Relaxed structures from a DFT study of one Ag atom on free-standing monolayer 1H-WS2 with a vacancy of one W and all its six S neighbours

They can include metastable forms and reference structures, such as a clean host or a free molecule. Learned potentials proposed many of the starting structures, and made any amorphous part.

A slab (S48W26), relaxed in r2SCAN+rVV10:
74
Lattice="14.2655 8.2362 0 -14.2655 8.2362 0 0 0 17" pbc="T T F"
S 1.537 4.545 6.916
S 7.866 4.543 6.937
S -7.884 4.552 6.941
S -1.538 4.55 6.913
S -9.56 7.296 6.915
S -6.34 7.302 6.943
S -3.155 7.331 6.944
S 3.152 7.332 6.943
S 6.341 7.305 6.943
S 9.555 7.271 6.913
S -0.001 7.369 6.941
S -4.769 10.077 6.944
S 4.769 10.076 6.944
S -3.192 12.878 6.913
S 3.171 12.867 6.913
S 2.882 1.666 6.994
S -4.689 4.502 6.954
S 4.688 4.513 6.951
S 11.418 9.874 6.993
S -8.013 10.042 6.951
S 8.019 10.043 6.951
S -1.56 10.162 6.951
S 1.553 10.163 6.954
S -0.004 13.193 6.994
W 4.632 2.674 8.5
W -1.365 2.839 8.5
W 1.361 2.829 8.5
W -9.493 5.483 8.5
W -6.294 5.461 8.5
W -3.133 5.476 8.5
W 0 5.51 8.5
W 3.13 5.479 8.5
W 6.289 5.461 8.5
W 9.466 5.467 8.5
W 11.133 7.937 8.5
W -11.132 8 8.5
W -7.956 8.21 8.5
W -4.756 8.237 8.5
W 4.753 8.236 8.5
W 7.958 8.212 8.5
W -1.583 8.294 8.5
W 1.581 8.293 8.5
W 9.646 10.896 8.5
W -6.392 10.954 8.5
W -3.174 11.025 8.5
W 3.175 11.024 8.5
W 6.39 10.957 8.5
W -0.009 11.144 8.5
W -1.828 13.91 8.5
W 1.778 13.873 8.5
S 2.882 1.666 10.005
S -4.689 4.502 10.046
S 4.688 4.513 10.049
S 11.418 9.874 10.007
S -8.013 10.042 10.049
S 8.019 10.043 10.048
S -1.56 10.162 10.049
S 1.553 10.163 10.045
S -0.004 13.192 10.006
S 1.537 4.545 10.083
S 7.866 4.543 10.063
S -7.884 4.552 10.059
S -1.538 4.55 10.087
S -9.56 7.296 10.085
S -6.34 7.302 10.057
S -3.155 7.331 10.056
S 3.152 7.332 10.057
S 6.341 7.305 10.056
S 9.555 7.271 10.086
S -0.001 7.369 10.059
S -4.769 10.077 10.056
S 4.769 10.076 10.056
S -3.192 12.878 10.087
S 3.171 12.867 10.087

A slab (S48W26), relaxed in r2SCAN+rVV10:
74
Lattice="14.2655 8.2362 0 -14.2655 8.2362 0 0 0 17" pbc="T T F"
S -7.863 4.56 6.937
S -1.534 4.562 6.917
S 1.541 4.567 6.914
S 7.887 4.57 6.941
S -9.553 7.289 6.914
S -6.338 7.322 6.944
S -3.15 7.35 6.943
S 3.158 7.348 6.944
S 6.342 7.319 6.943
S 9.563 7.313 6.915
S 0.003 7.386 6.941
S -4.767 10.093 6.944
S 4.772 10.095 6.944
S -3.169 12.884 6.913
S 3.195 12.895 6.913
S -2.88 1.683 6.995
S 2.849 1.655 6.993
S -4.686 4.53 6.951
S 4.691 4.519 6.954
S -8.017 10.06 6.952
S 8.016 10.059 6.951
S -1.55 10.18 6.954
S 1.562 10.18 6.951
S 0.007 13.21 6.993
W -4.629 2.692 8.5
W 4.622 2.677 8.5
W -1.359 2.847 8.5
W 1.367 2.856 8.501
W -9.464 5.484 8.5
W -6.287 5.479 8.5
W -3.127 5.496 8.5
W 0.002 5.527 8.5
W 3.135 5.493 8.5
W 6.297 5.478 8.5
W 9.496 5.501 8.5
W -11.131 7.955 8.5
W 11.134 8.018 8.5
W -7.956 8.23 8.5
W 7.959 8.227 8.5
W -4.751 8.254 8.5
W -1.579 8.31 8.5
W 1.585 8.311 8.5
W 4.758 8.254 8.5
W -6.387 10.974 8.5
W -3.173 11.042 8.5
W 3.177 11.042 8.5
W 6.395 10.972 8.5
W 0.011 11.161 8.5
W -1.775 13.89 8.5
W 1.83 13.927 8.5
S -2.88 1.683 10.006
S 2.85 1.655 10.007
S -4.686 4.53 10.049
S 4.692 4.519 10.046
S -8.017 10.06 10.049
S 8.016 10.059 10.049
S -1.55 10.18 10.046
S 1.562 10.18 10.049
S 0.007 13.21 10.006
S -7.863 4.56 10.063
S -1.535 4.562 10.084
S 1.541 4.567 10.087
S 7.887 4.57 10.059
S -9.553 7.289 10.086
S -6.338 7.322 10.056
S -3.15 7.35 10.057
S 3.158 7.348 10.056
S 6.342 7.32 10.057
S 9.563 7.313 10.085
S 0.003 7.387 10.059
S -4.767 10.093 10.056
S 4.772 10.095 10.056
S -3.169 12.884 10.087
S 3.195 12.895 10.087

A slab (AgS48W26, net moment 3 μB), relaxed in r2SCAN+rVV10:
75
Lattice="14.2655 8.2362 0 -14.2655 8.2362 0 0 0 17" pbc="T T F"
S -4.717 4.526 6.949
S -1.55 4.49 6.939
S 1.548 4.489 6.94
S 4.715 4.525 6.949
S -7.926 4.576 6.943
S 7.924 4.575 6.943
S -9.604 7.333 6.94
S -6.352 7.313 6.944
S -3.158 7.317 6.944
S -0.001 7.322 6.943
S 3.156 7.316 6.944
S 6.35 7.313 6.943
S 9.602 7.333 6.939
S -7.989 10.058 6.949
S -4.758 10.08 6.944
S -1.562 10.126 6.95
S 1.56 10.126 6.95
S 4.756 10.08 6.944
S 7.987 10.058 6.949
S -3.114 12.886 6.94
S 3.112 12.887 6.94
S -2.932 1.692 6.959
S 2.931 1.693 6.959
S -0.001 13.088 6.96
Ag -0.003 0.001 8.501
W -4.65 2.684 8.499
W -1.386 2.707 8.499
W 1.385 2.707 8.5
W 4.649 2.684 8.5
W -9.539 5.507 8.5
W -6.325 5.471 8.5
W -3.146 5.462 8.5
W -0.001 5.459 8.5
W 3.144 5.462 8.499
W 6.323 5.471 8.499
W 9.537 5.507 8.5
W -11.23 8.083 8.5
W 11.229 8.083 8.499
W -7.964 8.229 8.5
W -4.756 8.236 8.5
W 4.754 8.236 8.499
W 7.961 8.229 8.498
W -1.577 8.261 8.5
W 1.576 8.261 8.5
W -6.366 10.977 8.5
W -3.159 11.017 8.5
W 3.157 11.018 8.5
W 6.365 10.977 8.499
W -0.001 11.104 8.5
W -1.653 13.919 8.501
W 1.65 13.92 8.501
S -2.933 1.692 10.04
S 2.932 1.694 10.04
S -4.717 4.525 10.05
S 4.715 4.526 10.049
S -7.989 10.058 10.05
S 7.987 10.058 10.049
S -0.001 13.087 10.041
S -1.55 4.49 10.06
S 1.548 4.49 10.06
S -7.926 4.575 10.056
S 7.924 4.575 10.056
S -9.605 7.333 10.06
S -6.352 7.312 10.056
S -3.158 7.316 10.056
S 0 7.322 10.056
S 3.157 7.316 10.055
S 6.35 7.312 10.055
S 9.602 7.333 10.059
S -4.759 10.08 10.056
S -1.562 10.125 10.05
S 1.56 10.125 10.05
S 4.757 10.08 10.056
S -3.115 12.886 10.061
S 3.113 12.886 10.061

A slab (S48W26, net moment 2 μB), relaxed in r2SCAN+rVV10:
74
Lattice="14.2655 8.2362 0 -14.2655 8.2362 0 0 0 17" pbc="T T F"
S -1.539 4.547 6.922
S 4.705 4.534 6.949
S -7.9 4.572 6.942
S 1.548 4.557 6.917
S 7.895 4.567 6.94
S -9.574 7.319 6.926
S -6.348 7.317 6.943
S -3.158 7.333 6.943
S 3.16 7.343 6.943
S 6.344 7.321 6.943
S 9.567 7.311 6.922
S 0.002 7.368 6.94
S -4.77 10.081 6.943
S -1.565 10.147 6.949
S 4.764 10.091 6.943
S -3.164 12.87 6.917
S 3.149 12.884 6.926
S -2.881 1.674 6.994
S 2.899 1.692 6.986
S -4.703 4.525 6.952
S -8.005 10.062 6.952
S 8.004 10.062 6.952
S 1.558 10.154 6.952
S -0.007 13.132 6.985
W -4.639 2.688 8.5
W 4.639 2.699 8.5
W -1.353 2.825 8.499
W 1.37 2.836 8.5
W -9.508 5.5 8.5
W -6.307 5.477 8.5
W -3.139 5.483 8.5
W 0.005 5.515 8.5
W 3.145 5.493 8.501
W 6.307 5.479 8.501
W 9.501 5.491 8.5
W -11.16 8.047 8.5
W 11.15 8.011 8.499
W -7.958 8.228 8.5
W -4.758 8.242 8.5
W 7.956 8.229 8.501
W -1.582 8.287 8.5
W 1.581 8.291 8.501
W 4.757 8.252 8.501
W -6.38 10.973 8.501
W -3.175 11.018 8.5
W 3.17 11.031 8.501
W 6.378 10.976 8.501
W -0.009 11.122 8.5
W -1.763 13.884 8.5
W 1.725 13.894 8.5
S -2.88 1.673 10.005
S 2.899 1.691 10.014
S -4.702 4.525 10.049
S -8.005 10.062 10.049
S 8.004 10.062 10.049
S 1.557 10.154 10.049
S -0.007 13.133 10.014
S -1.539 4.546 10.078
S 4.705 4.534 10.052
S -7.9 4.572 10.059
S 1.547 4.556 10.083
S 7.895 4.567 10.061
S -9.574 7.32 10.074
S -6.348 7.317 10.058
S -3.158 7.333 10.058
S 3.159 7.343 10.058
S 6.345 7.321 10.058
S 9.568 7.311 10.079
S 0.001 7.367 10.061
S -4.77 10.081 10.058
S -1.565 10.147 10.051
S 4.764 10.092 10.059
S -3.163 12.87 10.083
S 3.148 12.885 10.074
